Relaxed structures from a DFT study of Cl on O's site in amorphous Ga-Zn oxide (Ga:Zn = 1:2)

They can include metastable forms and reference structures, such as a clean host or a free molecule. Learned potentials proposed many of the starting structures, and made any amorphous part.

A periodic cell (ClGa24O83Zn48, charge +1), relaxed in r2SCAN:
156
Lattice="12.5606 0 0 0 12.5606 0 0 0 12.5606" pbc="T T T"
O 4.338 5.928 0.222
Zn 7.924 7.309 0.214
O 1.337 6.028 0.336
O 12.293 3.814 0.415
Zn 3.882 10.005 0.425
Zn 5.262 0.175 0.541
O 2.037 10.71 0.501
Ga 5.929 4.967 0.697
O 9.494 8.151 0.884
O 0.253 0.322 0.983
Ga 8.092 11.681 1.034
O 3.575 1.017 1.098
Zn 0.922 9.29 1.28
Zn 0.157 2.182 1.354
Ga 11.34 11.816 1.429
O 6.859 0.408 1.542
Zn 2.815 6.515 1.533
O 6.87 6.269 1.623
O 11.608 9.972 1.601
Ga 3.587 2.797 1.658
Zn 0.068 5.248 1.74
O 3.765 8.179 1.692
Zn 2.195 12.273 1.696
O 5.415 3.597 1.777
O 7.267 10.212 1.779
O 9.609 12.163 1.93
Zn 5.673 7.837 1.994
O 1.727 3.064 2.115
O 4.222 10.85 2.193
Zn 10.265 7.265 2.304
Cl 10.959 2.368 2.823
Ga 5.858 10.565 2.914
O 1.844 5.723 3.05
O 11.625 6.233 3.07
O 1.166 8.807 3.117
Zn 8.206 9.242 3.123
Zn 3.058 9.372 3.146
Zn 6.968 0.812 3.444
Zn 7.687 6.047 3.454
Zn 11.902 9.745 3.482
O 3.771 3.214 3.612
O 8.905 4.6 3.631
O 6.054 8.827 3.648
O 11.767 11.754 3.582
O 2.253 12.326 3.648
Ga 5.501 3.786 3.658
Ga 2.134 4.017 3.683
O 8.882 7.576 3.693
Zn 0.681 7.13 4.026
Zn 9.796 12.072 3.959
O 6.017 11.839 4.235
Zn 8.468 2.971 4.291
O 6.075 5.378 4.335
O 6.413 2.406 4.422
O 8.744 10.518 4.495
O 8.776 1.107 4.592
Zn 10.347 5.439 4.59
Zn 3.912 11.867 4.596
Ga 0.718 12.136 4.589
Zn 12.126 2.607 4.712
O 3.559 9.916 4.917
O 11.364 8.961 5.07
O 1.32 3.524 5.21
Zn 9.478 8.467 5.447
Zn 5.083 8.785 5.404
O 0.31 1.073 5.58
O 11.259 4.036 5.588
Zn 7.29 11.103 5.655
O 4.333 7.061 5.819
O 0.84 6.816 5.901
O 0.989 10.847 5.951
Zn 0.42 4.962 6.145
Ga 5.778 6.015 6.064
O 10.022 6.641 6.1
Zn 5.301 1.736 6.151
O 4.373 0 6.347
Ga 11.978 10.01 6.423
Zn 8.746 1.346 6.531
Zn 1.929 1.891 6.471
Zn 2.434 9.741 6.468
Zn 2.628 6.891 6.699
O 5.899 10.051 6.744
O 10.988 11.563 6.718
O 3.644 2.569 6.775
O 7.137 7.066 6.789
O 8.665 4.307 7
O 8.877 9.341 7.095
O 6.954 1.995 7.163
O 5.528 4.543 7.166
O 8.145 12.153 7.162
Zn 11.831 0.666 7.282
Zn 10.563 3.91 7.394
Ga 8.677 6.165 7.416
Zn 11.469 7.066 7.414
Ga 9.459 10.981 7.598
Ga 4.956 11.418 7.636
O 10.307 1.93 7.809
O 2.481 5.176 7.804
O 2.821 8.52 7.768
Zn 7.15 8.917 7.814
Ga 7.108 3.752 7.888
Ga 3.888 3.971 7.899
O 11.976 8.928 7.911
O 12.137 5.137 7.955
O 1.004 1.08 8.112
O 9.901 6.746 8.67
Zn 7.37 0.815 8.791
Ga 1.072 5.259 9.032
O 7.413 5.428 8.978
O 3.587 11.396 9.021
O 6.095 11.969 9.019
Zn 1.8 12.126 9.112
O 10.195 10.999 9.295
Zn 3.038 7.915 9.506
Ga 11.59 9.757 9.513
O 7.321 2.884 9.557
O 4.167 3.53 9.65
Zn 6.422 6.907 9.582
Ga 10.026 1.993 9.731
Zn 0.761 2.131 9.724
O 6.733 8.759 9.663
O 1.431 6.807 9.958
O 0.531 10.79 9.97
O 8.818 0.695 10.141
O 4.562 6.641 10.167
O 0.878 3.947 10.317
Ga 4.812 11.969 10.328
O 9.741 3.723 10.367
Zn 5.706 2.669 10.547
Ga 8.027 4.53 10.537
Ga 10.032 6.946 10.454
O 11.615 1.628 10.562
O 10.6 8.706 10.661
O 1.717 0.702 10.803
Ga 9.527 11.723 10.859
Zn 4.133 4.844 11.017
O 4.925 1.051 11.202
O 11.461 6.065 11.244
Zn 11.387 4.099 11.295
O 8.534 6.233 11.294
O 3.294 8.79 11.314
Zn 6.726 9.799 11.293
Zn 1.628 9.927 11.28
Zn 12.526 0.052 11.47
Ga 0.478 6.946 11.527
O 6.448 4.294 11.636
Zn 3.092 1.592 11.699
Ga 4.578 7.548 11.817
O 5.174 11.04 11.88
O 8.155 11.029 11.856
O 10.964 11.519 12.021
O 0.334 8.644 12.126
Zn 1.531 4.161 12.197
O 3.284 3.426 12.376
O 6.143 8.265 12.485
Zn 10.831 9.236 12.502

A periodic cell (ClGa24O83Zn48, charge +1), relaxed in HSE06:
156
Lattice="12.5606 0 0 0 12.5606 0 0 0 12.5606" pbc="T T T"
O 4.347 5.926 0.213
Zn 7.923 7.297 0.214
O 1.333 6.026 0.325
O 12.29 3.809 0.425
Zn 3.876 10.016 0.41
Zn 5.272 0.188 0.521
O 2.033 10.715 0.502
Ga 5.928 4.963 0.698
O 9.509 8.114 0.864
O 0.238 0.325 0.99
Ga 8.094 11.682 1.033
O 3.581 1.019 1.095
Zn 0.908 9.307 1.276
Zn 0.141 2.183 1.379
Ga 11.333 11.809 1.418
O 6.862 0.407 1.534
Zn 2.818 6.501 1.518
O 6.86 6.266 1.621
O 11.597 9.973 1.605
Ga 3.578 2.794 1.656
Zn 0.073 5.25 1.737
O 3.763 8.169 1.672
Zn 2.197 12.279 1.7
O 5.403 3.603 1.776
O 7.275 10.219 1.785
O 9.612 12.173 1.917
Zn 5.67 7.844 1.982
O 1.725 3.038 2.133
O 4.225 10.838 2.185
Zn 10.246 7.256 2.317
Cl 10.945 2.373 2.832
Ga 5.858 10.57 2.904
O 1.847 5.699 3.027
O 11.628 6.235 3.064
O 1.172 8.808 3.106
Zn 3.064 9.37 3.131
Zn 8.187 9.257 3.159
Zn 6.962 0.808 3.44
Zn 7.684 6.042 3.447
Zn 11.934 9.76 3.491
O 3.771 3.221 3.604
O 8.914 4.608 3.618
O 6.051 8.835 3.637
O 11.772 11.757 3.588
Ga 5.495 3.787 3.651
Ga 2.134 4.006 3.683
O 8.871 7.582 3.696
O 2.248 12.316 3.653
Zn 9.796 12.086 3.943
Zn 0.698 7.119 3.999
O 6.013 11.837 4.224
Zn 8.445 2.982 4.269
O 6.085 5.362 4.345
O 6.415 2.413 4.402
O 8.738 10.545 4.495
O 8.779 1.123 4.587
Zn 10.351 5.437 4.591
Zn 3.911 11.853 4.6
Ga 0.716 12.138 4.596
Zn 12.134 2.611 4.714
O 3.557 9.905 4.911
O 11.357 8.976 5.069
O 1.325 3.526 5.212
Zn 5.084 8.787 5.4
Zn 9.489 8.457 5.454
O 0.311 1.074 5.582
O 11.271 4.042 5.589
Zn 7.289 11.111 5.659
O 4.357 7.056 5.814
O 0.889 6.805 5.862
O 0.978 10.836 5.944
Zn 0.424 4.976 6.141
Ga 5.787 6.004 6.069
O 10.016 6.634 6.111
Zn 5.303 1.743 6.163
O 4.385 0.001 6.34
Ga 11.97 10.009 6.426
Zn 8.746 1.344 6.526
Zn 1.928 1.902 6.482
Zn 2.419 9.72 6.45
Zn 2.652 6.878 6.696
O 5.894 10.06 6.745
O 10.997 11.56 6.749
O 3.648 2.573 6.791
O 7.134 7.054 6.808
O 8.665 4.311 7.013
O 8.869 9.354 7.083
O 6.963 2.002 7.159
O 5.534 4.541 7.175
O 8.154 12.157 7.167
Zn 11.836 0.673 7.285
Zn 10.565 3.913 7.384
Ga 8.671 6.16 7.424
Zn 11.441 7.066 7.447
Ga 9.46 10.98 7.602
Ga 4.956 11.428 7.634
O 10.313 1.94 7.819
O 2.493 5.173 7.818
O 2.829 8.513 7.759
Zn 7.148 8.925 7.811
Ga 7.113 3.75 7.897
Ga 3.897 3.972 7.909
O 11.964 8.927 7.91
O 12.146 5.157 7.952
O 1.006 1.087 8.115
O 9.881 6.738 8.684
Zn 7.378 0.814 8.789
Ga 1.076 5.266 9.031
O 7.406 5.414 8.993
O 3.59 11.416 9.014
O 6.09 11.979 9.012
Zn 1.792 12.129 9.128
O 10.177 10.973 9.304
Zn 3.04 7.91 9.501
Ga 11.588 9.755 9.512
O 7.321 2.872 9.557
Zn 6.424 6.904 9.589
Ga 10.023 1.996 9.736
Zn 0.757 2.132 9.729
O 4.178 3.539 9.658
O 6.75 8.754 9.661
O 1.428 6.809 9.959
O 0.535 10.773 9.96
O 8.832 0.688 10.135
O 4.566 6.65 10.177
O 0.886 3.954 10.306
Ga 4.813 11.974 10.318
O 9.727 3.709 10.393
Ga 8.024 4.523 10.545
Ga 10.028 6.941 10.463
O 11.61 1.646 10.567
Zn 5.71 2.675 10.556
O 10.617 8.692 10.658
O 1.711 0.712 10.81
Ga 9.527 11.718 10.861
Zn 4.135 4.853 11.017
O 4.923 1.05 11.194
O 11.461 6.059 11.236
Zn 11.37 4.098 11.316
O 8.533 6.224 11.293
O 3.295 8.792 11.31
Zn 6.726 9.8 11.289
Zn 1.615 9.918 11.289
Zn 12.514 0.086 11.489
Ga 0.473 6.941 11.522
Zn 3.099 1.595 11.701
O 6.46 4.281 11.651
Ga 4.573 7.553 11.823
O 5.173 11.045 11.864
O 8.156 11.035 11.858
O 10.964 11.524 12.016
O 0.332 8.631 12.132
Zn 1.515 4.161 12.188
O 3.267 3.427 12.385
O 6.141 8.262 12.479
Zn 10.832 9.217 12.504

A periodic cell (Ga24O84Zn48), relaxed in r2SCAN:
156
Lattice="12.5606 0 0 0 12.5606 0 0 0 12.5606" pbc="T T T"
O 4.503 5.894 0.248
Zn 7.943 7.3 0.243
Zn 1.371 4.143 0.405
Zn 3.907 10.028 0.36
Zn 5.289 0.208 0.467
O 2.045 10.722 0.465
O 12.039 3.776 0.59
Ga 6.005 4.879 0.729
O 0.258 0.324 1.048
O 9.466 8.228 1.001
Ga 8.115 11.668 0.985
O 3.62 0.988 1.142
Zn 0.997 9.283 1.28
O 6.901 0.427 1.437
Zn 2.902 6.453 1.442
Ga 11.361 11.768 1.385
Zn 12.551 2.105 1.607
O 3.782 8.175 1.598
O 11.654 9.945 1.597
Ga 3.634 2.745 1.744
O 6.916 6.221 1.662
O 7.285 10.212 1.737
Zn 2.233 12.246 1.699
O 5.51 3.514 1.855
O 9.643 12.172 1.868
Zn 5.669 7.762 1.966
O 1.698 3.059 2.158
Zn 11.208 4.519 2.184
O 4.245 10.815 2.164
Zn 10.339 7.307 2.345
Ga 5.879 10.499 2.888
O 11.341 2.651 2.998
Zn 8.243 9.112 2.974
O 2.135 5.796 3.05
O 11.621 6.205 3.134
O 1.199 8.801 3.11
Zn 3.111 9.312 3.096
O 9.334 4.58 3.172
Zn 6.882 0.796 3.314
Zn 7.834 5.856 3.376
Zn 11.997 9.733 3.498
Zn 9.485 2.742 3.591
O 3.781 3.243 3.637
O 6.072 8.765 3.605
O 11.784 11.751 3.583
O 2.267 12.31 3.645
Ga 5.577 3.643 3.745
Ga 2.156 4.095 3.681
O 8.89 7.475 3.721
Zn 0.806 7.019 3.866
Zn 9.8 11.946 3.891
O 8.806 1.118 4.23
O 6.05 11.769 4.207
O 8.74 10.409 4.383
O 6.178 2.111 4.525
O 6.384 5.129 4.46
Zn 3.942 11.807 4.559
Ga 0.733 12.156 4.597
Zn 12.213 2.654 4.687
Zn 10.335 5.59 4.69
O 3.578 9.856 4.87
O 11.311 8.999 5.058
O 1.351 3.602 5.224
Zn 9.427 8.531 5.435
Zn 5.091 8.73 5.391
O 11.202 4.064 5.538
O 0.347 1.103 5.588
Zn 7.316 10.95 5.624
O 4.409 6.948 5.662
O 0.952 6.829 5.765
Zn 8.004 1.404 5.917
O 0.982 10.821 5.918
Zn 0.38 5.039 6.101
Ga 5.853 5.955 6.068
Zn 5.099 1.713 6.203
O 9.942 6.722 6.182
O 4.274 12.502 6.339
Zn 2.412 9.696 6.408
Ga 11.95 10.031 6.407
Zn 1.898 1.921 6.547
Zn 2.708 6.851 6.606
O 5.876 10.023 6.733
O 11.004 11.608 6.696
O 7.105 7.062 6.904
O 3.58 2.584 6.987
O 8.76 9.515 7.02
O 8.133 12.287 6.964
O 8.646 4.349 7.075
O 6.791 2.05 7.194
Zn 11.827 0.722 7.289
O 5.506 4.594 7.287
Zn 10.548 3.871 7.363
Ga 8.651 6.177 7.539
Zn 11.411 7.097 7.497
Ga 9.432 11.138 7.542
Ga 4.951 11.403 7.624
O 2.993 8.496 7.661
O 2.483 5.227 7.811
O 12.102 5.225 7.889
Zn 7.137 8.939 7.865
O 11.943 8.941 7.883
O 10.582 2.045 7.987
Ga 7.098 3.776 7.961
Ga 3.871 4.034 8.05
O 1.015 1.049 8.159
Zn 7.43 0.896 8.762
O 9.872 6.822 8.757
Ga 1.032 5.301 8.99
O 3.623 11.408 9.035
O 6.139 12.015 8.959
O 7.424 5.432 9.101
Zn 1.815 12.105 9.148
O 10.157 10.961 9.249
Zn 3.025 7.929 9.444
Zn 6.263 6.847 9.531
Ga 11.583 9.751 9.498
O 7.293 2.859 9.579
Zn 0.804 2.169 9.733
O 6.668 8.703 9.675
Ga 10.133 2.032 9.793
O 4.083 3.683 9.833
O 1.291 6.967 9.758
O 0.563 10.716 9.931
O 8.912 0.703 10.093
O 4.436 6.623 10.168
O 0.874 3.996 10.277
Ga 4.866 12.04 10.29
O 9.791 3.747 10.416
Ga 10.115 6.909 10.538
Zn 5.665 2.845 10.629
Ga 8.108 4.519 10.628
O 11.686 1.762 10.749
O 10.653 8.699 10.703
O 1.747 0.698 10.823
Ga 9.571 11.721 10.832
O 4.917 1.116 11.178
Zn 3.525 4.938 11.207
Zn 11.555 4.037 11.26
O 11.551 6.033 11.308
O 3.33 8.805 11.287
Zn 6.732 9.782 11.279
Zn 1.618 9.862 11.269
O 8.658 6.2 11.421
Zn 0.008 0.159 11.55
Ga 0.608 6.868 11.47
Zn 3.083 1.651 11.723
O 6.688 4.131 11.797
Ga 4.595 7.523 11.805
O 8.194 11.011 11.812
O 5.221 11.074 11.833
O 11.029 11.54 11.979
O 0.405 8.522 12.193
O 1.894 5.912 12.384
O 3.184 3.404 12.542
O 6.173 8.241 12.477
Zn 10.902 9.152 12.536

A periodic cell (Ga24O84Zn48), relaxed in HSE06:
156
Lattice="12.5606 0 0 0 12.5606 0 0 0 12.5606" pbc="T T T"
O 4.512 5.894 0.239
Zn 7.945 7.29 0.24
Zn 3.901 10.037 0.344
Zn 5.3 0.222 0.448
Zn 1.372 4.149 0.43
O 2.04 10.725 0.464
O 12.041 3.777 0.598
Ga 6.005 4.876 0.727
O 9.479 8.193 0.986
Ga 8.112 11.666 0.986
O 0.239 0.326 1.06
O 3.627 0.989 1.139
Zn 0.981 9.301 1.276
O 6.901 0.423 1.437
Zn 2.911 6.452 1.432
Ga 11.347 11.76 1.355
Zn 12.543 2.108 1.623
O 3.786 8.171 1.585
O 11.643 9.949 1.594
Ga 3.634 2.743 1.74
O 6.91 6.218 1.657
O 7.286 10.216 1.744
Zn 2.244 12.247 1.706
O 5.511 3.517 1.854
O 9.643 12.174 1.857
Zn 5.67 7.769 1.95
O 1.699 3.045 2.163
Zn 11.201 4.519 2.186
O 4.239 10.807 2.154
Zn 10.31 7.305 2.373
Ga 5.87 10.508 2.876
O 11.341 2.657 3.012
O 2.127 5.774 3.02
Zn 8.205 9.124 3.022
O 11.612 6.202 3.133
O 1.201 8.798 3.097
Zn 3.112 9.311 3.084
O 9.326 4.583 3.17
Zn 6.875 0.793 3.317
Zn 7.822 5.85 3.37
Zn 12.024 9.752 3.503
Zn 9.483 2.737 3.562
O 3.783 3.253 3.619
O 6.065 8.776 3.593
O 11.786 11.75 3.599
Ga 5.575 3.641 3.739
Ga 2.158 4.088 3.675
O 8.868 7.477 3.73
O 2.261 12.303 3.654
Zn 0.811 7.007 3.84
Zn 9.801 11.952 3.876
O 8.796 1.125 4.223
O 6.041 11.765 4.199
O 8.734 10.428 4.391
O 6.166 2.113 4.518
O 6.378 5.12 4.463
Zn 3.938 11.799 4.57
Ga 0.729 12.159 4.606
Zn 12.221 2.662 4.697
Zn 10.339 5.581 4.694
O 3.576 9.848 4.863
O 11.305 9.014 5.053
O 1.359 3.604 5.217
Zn 9.436 8.528 5.445
Zn 5.088 8.732 5.386
O 11.215 4.071 5.547
O 0.351 1.106 5.591
Zn 7.311 10.959 5.63
O 0.986 6.816 5.731
O 4.428 6.946 5.663
Zn 8.014 1.398 5.921
O 0.972 10.813 5.914
Zn 0.393 5.046 6.1
Ga 5.859 5.945 6.071
Zn 5.105 1.722 6.21
O 9.935 6.716 6.185
O 4.284 12.507 6.339
Zn 2.4 9.679 6.39
Ga 11.941 10.034 6.407
Zn 1.904 1.921 6.559
Zn 2.724 6.841 6.603
O 5.868 10.031 6.735
O 11.01 11.607 6.728
O 7.102 7.049 6.917
O 3.584 2.591 6.995
O 8.756 9.522 7.016
O 8.142 12.286 6.967
O 8.649 4.35 7.086
O 6.803 2.057 7.189
Zn 11.833 0.728 7.294
O 5.512 4.591 7.292
Zn 10.555 3.879 7.364
Ga 8.647 6.172 7.542
Zn 11.392 7.099 7.511
Ga 9.432 11.133 7.548
Ga 4.951 11.413 7.626
O 2.983 8.49 7.654
O 2.492 5.225 7.818
O 12.115 5.243 7.883
Zn 7.132 8.942 7.858
O 11.927 8.944 7.879
O 10.6 2.059 8.001
Ga 7.103 3.775 7.967
Ga 3.879 4.035 8.057
O 1.02 1.049 8.163
Zn 7.431 0.9 8.762
O 9.862 6.809 8.762
Ga 1.037 5.307 8.986
O 3.626 11.427 9.031
O 6.135 12.024 8.955
O 7.421 5.421 9.11
Zn 1.807 12.103 9.168
O 10.141 10.941 9.258
Zn 3.032 7.919 9.437
Zn 6.272 6.849 9.534
Ga 11.58 9.749 9.496
O 7.291 2.853 9.576
Zn 0.799 2.171 9.733
O 6.684 8.703 9.671
Ga 10.13 2.039 9.797
O 4.092 3.693 9.838
O 1.299 6.961 9.765
O 0.569 10.69 9.92
O 8.926 0.699 10.081
O 4.447 6.632 10.173
O 0.874 4.001 10.259
Ga 4.867 12.045 10.283
O 9.782 3.741 10.433
Ga 10.116 6.903 10.538
Zn 5.671 2.851 10.632
Ga 8.108 4.518 10.633
O 10.668 8.686 10.699
O 1.74 0.711 10.83
O 11.683 1.787 10.754
Ga 9.568 11.721 10.831
O 4.916 1.117 11.169
Zn 3.52 4.939 11.212
Zn 11.557 4.032 11.266
O 11.554 6.029 11.3
O 3.331 8.805 11.285
Zn 1.606 9.845 11.277
Zn 6.733 9.784 11.274
O 8.659 6.198 11.413
Ga 0.61 6.856 11.468
Zn 0 0.205 11.574
Zn 3.091 1.652 11.724
O 6.702 4.122 11.809
Ga 4.594 7.527 11.805
O 8.194 11.021 11.815
O 5.219 11.081 11.82
O 11.028 11.565 11.967
O 0.405 8.501 12.204
O 1.895 5.905 12.382
O 6.174 8.238 12.467
Zn 10.908 9.107 12.542
O 3.18 3.402 12.551

A periodic cell (Ga24O84Zn48), relaxed in r2SCAN:
156
Lattice="12.5606 0 0 0 12.5606 0 0 0 12.5606" pbc="T T T"
O 4.341 5.873 0.298
Zn 7.888 7.286 0.263
O 1.341 5.99 0.356
Zn 3.853 10.029 0.396
Zn 5.209 0.123 0.543
O 2.001 10.719 0.514
O 12.241 3.816 0.566
Ga 5.922 4.887 0.771
O 9.423 8.175 1.018
Ga 8.088 11.688 0.978
O 0.226 0.375 1.056
O 3.559 0.995 1.142
Zn 0.903 9.292 1.309
O 6.85 0.418 1.437
Ga 11.339 11.821 1.415
Zn 2.805 6.47 1.573
O 11.569 9.978 1.6
Zn 12.526 2.217 1.654
Ga 3.572 2.77 1.732
O 6.851 6.216 1.667
O 3.751 8.141 1.672
O 7.279 10.21 1.726
Zn 2.114 12.309 1.705
O 5.491 3.482 1.849
Zn 0.084 5.258 1.82
O 9.61 12.216 1.841
Zn 5.65 7.774 2.03
O 1.712 3.033 2.193
O 4.266 10.81 2.168
Zn 10.227 7.143 2.347
Zn 8.355 9.18 2.92
Ga 5.899 10.492 2.908
O 11.3 2.175 3.085
O 1.826 5.725 3.087
O 11.666 6.272 3.128
O 1.159 8.827 3.135
Zn 3.06 9.369 3.116
Zn 6.9 0.806 3.316
O 9.158 4.608 3.32
Zn 9.562 2.802 3.419
Zn 7.752 5.898 3.44
Zn 11.872 9.739 3.493
O 3.776 3.302 3.634
O 6.057 8.772 3.64
O 11.768 11.725 3.594
O 2.245 12.265 3.649
Ga 5.568 3.644 3.747
Ga 2.114 4.023 3.738
O 8.837 7.513 3.718
Zn 9.795 12.077 3.873
Zn 0.691 7.166 4.07
O 8.754 1.183 4.183
O 6.047 11.772 4.217
O 8.79 10.472 4.338
O 6.248 5.192 4.437
O 6.141 2.109 4.531
Zn 10.334 5.445 4.626
Zn 3.935 11.801 4.556
Ga 0.713 12.117 4.616
Zn 12.178 2.578 4.681
O 3.555 9.856 4.902
O 11.344 8.925 5.074
O 1.332 3.529 5.282
Zn 9.44 8.457 5.421
Zn 5.08 8.737 5.391
O 0.342 1.04 5.637
O 11.255 4.024 5.573
Zn 7.347 10.933 5.594
O 4.35 6.981 5.735
Zn 7.982 1.446 5.871
O 0.882 6.81 5.924
O 0.984 10.782 5.942
Ga 5.803 5.973 6.077
O 9.98 6.637 6.129
Zn 5.087 1.681 6.185
Zn 0.394 4.966 6.17
O 4.249 12.481 6.347
Ga 11.961 9.983 6.425
Zn 2.436 9.704 6.471
Zn 1.875 1.86 6.563
Zn 2.675 6.859 6.706
O 5.88 10.019 6.732
O 11.021 11.565 6.713
O 7.122 7.056 6.835
O 3.556 2.554 6.927
O 8.152 12.295 6.945
O 8.744 9.502 6.953
O 8.64 4.306 7.076
O 6.779 2.023 7.203
O 5.491 4.562 7.238
Zn 11.803 0.695 7.313
Zn 10.539 3.829 7.356
Zn 11.44 7.033 7.449
Ga 8.654 6.148 7.467
Ga 9.429 11.11 7.511
Ga 4.944 11.387 7.623
O 2.928 8.496 7.763
Zn 7.139 8.912 7.837
Ga 7.074 3.76 7.942
O 2.495 5.213 7.88
O 11.915 8.892 7.902
O 10.577 2.033 8.045
Ga 3.867 3.985 7.988
O 12.13 5.169 7.979
O 0.984 1.043 8.203
Zn 7.47 0.817 8.684
O 9.849 6.807 8.704
O 7.375 5.432 9.049
O 3.605 11.389 9.04
O 6.127 11.994 8.96
Ga 1.054 5.276 9.075
O 10.117 10.94 9.238
Zn 1.789 12.088 9.173
Zn 3.014 7.922 9.534
Ga 11.543 9.732 9.5
O 7.321 2.87 9.58
Zn 6.353 6.899 9.628
O 4.172 3.523 9.726
O 6.717 8.744 9.673
Ga 10.066 2.052 9.831
Zn 0.728 2.15 9.757
O 0.541 10.681 9.901
O 1.378 6.856 9.97
O 8.874 0.69 10.093
O 4.512 6.625 10.248
Ga 4.863 11.973 10.299
O 0.943 3.961 10.366
O 9.677 3.736 10.526
Ga 10.021 6.92 10.49
Zn 5.718 2.633 10.57
Ga 7.991 4.53 10.602
O 10.579 8.697 10.704
O 1.694 0.69 10.85
O 11.623 1.844 10.811
Ga 9.548 11.708 10.824
Zn 4.096 4.814 11.102
O 4.899 1.031 11.211
O 11.446 6.029 11.278
Zn 6.722 9.763 11.316
Zn 1.552 9.911 11.31
Zn 11.351 4.041 11.435
O 8.523 6.244 11.352
O 3.255 8.777 11.361
Zn 12.508 0.228 11.602
Ga 0.468 6.909 11.566
Zn 3.078 1.585 11.735
O 6.439 4.251 11.696
O 5.186 11.019 11.849
O 8.178 11 11.817
Ga 4.522 7.524 11.907
O 11.005 11.565 11.97
O 0.298 8.601 12.188
Zn 1.472 4.077 12.301
O 3.264 3.402 12.458
O 6.123 8.232 12.51
Zn 10.809 9.175 12.547

A periodic cell (ClGa24O83Zn48, charge -1), relaxed in r2SCAN:
156
Lattice="12.5606 0 0 0 12.5606 0 0 0 12.5606" pbc="T T T"
Zn 10.604 9.547 0.046
O 4.266 5.962 0.135
Zn 7.923 7.311 0.252
O 12.107 3.669 0.422
O 1.214 5.887 0.427
Zn 3.92 10.218 0.367
Zn 5.497 0.515 0.493
O 2.037 10.87 0.618
Ga 5.843 5.011 0.653
O 9.368 8.352 1.046
Zn 0.124 1.764 1.077
Ga 8.133 11.753 1.086
O 3.71 0.979 1.181
Zn 0.906 9.362 1.177
Ga 11.474 12.133 1.374
O 11.679 10.187 1.539
O 7.022 0.59 1.563
Ga 3.522 2.791 1.596
O 6.821 6.268 1.634
Zn 2.689 6.406 1.574
O 5.358 3.647 1.748
Zn 12.476 5.04 1.782
O 7.205 10.318 1.777
O 3.699 7.966 1.912
O 1.609 2.825 2.049
Zn 2.591 12.145 1.992
O 9.682 12.126 1.95
Zn 5.587 7.747 2.097
Zn 10.212 7.288 2.318
O 4.126 10.7 2.275
Cl 11.014 2.547 2.94
Ga 5.812 10.521 2.939
O 1.661 5.534 3.048
O 11.515 6.196 3.037
O 1.075 8.751 3.025
Zn 8.281 9.271 2.954
Zn 2.983 9.208 3.258
Zn 11.941 9.852 3.444
Zn 6.934 0.826 3.488
O 3.694 3.224 3.532
Zn 7.609 6.073 3.495
Ga 1.966 3.807 3.619
Ga 5.422 3.825 3.623
O 8.838 4.647 3.68
O 8.814 7.594 3.696
O 6.037 8.81 3.674
O 11.808 11.813 3.752
Zn 0.59 7.071 3.939
Zn 9.842 12.079 3.94
O 2.268 12.431 3.856
Zn 8.57 2.931 4.16
O 6.003 11.824 4.205
O 6.376 2.47 4.384
O 5.959 5.43 4.355
O 8.762 10.51 4.412
O 8.733 1.09 4.566
Zn 10.31 5.467 4.625
Zn 3.897 11.812 4.734
Ga 0.716 12.175 4.795
Zn 12.048 2.524 4.903
O 3.481 9.872 5.005
O 11.357 9.067 5.055
O 1.292 3.426 5.243
Zn 9.474 8.553 5.381
Zn 5.065 8.806 5.415
O 11.262 4.1 5.63
Zn 7.337 11.078 5.601
O 0.742 6.779 5.813
O 0.27 1.069 5.856
O 4.291 7.128 5.98
Zn 5.347 1.865 6.089
Ga 5.743 6.065 6.107
O 10.002 6.726 6.104
O 1.004 10.83 6.062
Zn 0.466 4.921 6.181
O 4.537 0.13 6.289
Zn 8.688 1.369 6.505
Ga 11.96 10.06 6.467
Zn 1.97 1.913 6.56
Zn 2.504 6.852 6.66
Zn 2.496 9.751 6.746
O 5.959 10.072 6.692
O 3.689 2.642 6.767
O 7.094 7.121 6.853
O 11.007 11.628 6.875
O 8.639 4.454 7.04
O 8.84 9.421 7.018
O 6.958 2.101 7.172
O 8.06 12.181 7.176
O 5.525 4.635 7.255
Zn 10.52 4.008 7.397
Zn 11.493 7.128 7.374
Ga 8.684 6.291 7.452
Ga 4.949 11.425 7.523
Ga 9.419 11.037 7.604
Zn 11.869 0.677 7.674
O 10.158 2.052 7.684
O 2.331 5.076 7.726
Zn 7.166 8.99 7.835
Ga 7.119 3.848 7.936
Ga 3.86 4.027 7.909
O 2.288 8.264 7.918
O 12.112 5.25 7.99
O 11.893 8.979 7.964
O 3.348 10.829 8.135
O 1.279 1.092 8.281
O 9.888 6.926 8.698
Zn 7.18 0.902 8.787
Zn 2.015 11.967 8.87
O 5.791 12.118 9.032
Ga 1.037 5.222 9.086
O 7.486 5.525 9.078
O 10.021 10.894 9.336
Zn 3.114 7.974 9.527
Ga 9.91 2.001 9.572
O 7.257 2.974 9.586
Zn 6.447 6.999 9.567
Ga 11.547 9.804 9.576
O 4.065 3.754 9.694
O 6.836 8.848 9.704
O 11.532 1.136 9.753
Zn 0.77 2.065 9.855
O 0.455 10.93 9.95
O 8.682 0.74 10.086
O 4.627 6.793 10.142
O 0.681 3.896 10.32
O 1.904 6.388 10.275
O 9.782 3.67 10.386
Ga 10.11 7.049 10.479
Ga 4.743 12.132 10.514
Zn 5.588 2.969 10.631
Ga 8.091 4.574 10.598
O 2.922 12.075 10.644
O 10.665 8.778 10.844
Ga 9.438 11.802 10.815
Zn 3.588 5.111 10.946
O 11.645 6.17 11.047
Zn 12.408 12.477 11.125
Zn 1.835 10.28 11.244
O 4.991 1.272 11.295
Zn 11.374 4.256 11.297
O 3.476 8.965 11.344
O 8.752 6.215 11.442
Zn 6.734 9.857 11.363
Ga 0.665 6.953 11.586
O 1.027 1.362 11.724
O 6.599 4.335 11.723
Zn 2.959 1.31 11.794
Ga 4.633 7.611 11.832
O 0.69 8.71 11.948
O 8.207 11.04 11.925
O 5.358 11.197 11.999
O 10.888 11.613 11.959
Zn 1.372 3.902 12.277
O 3.199 3.383 12.364
O 6.184 8.291 12.538
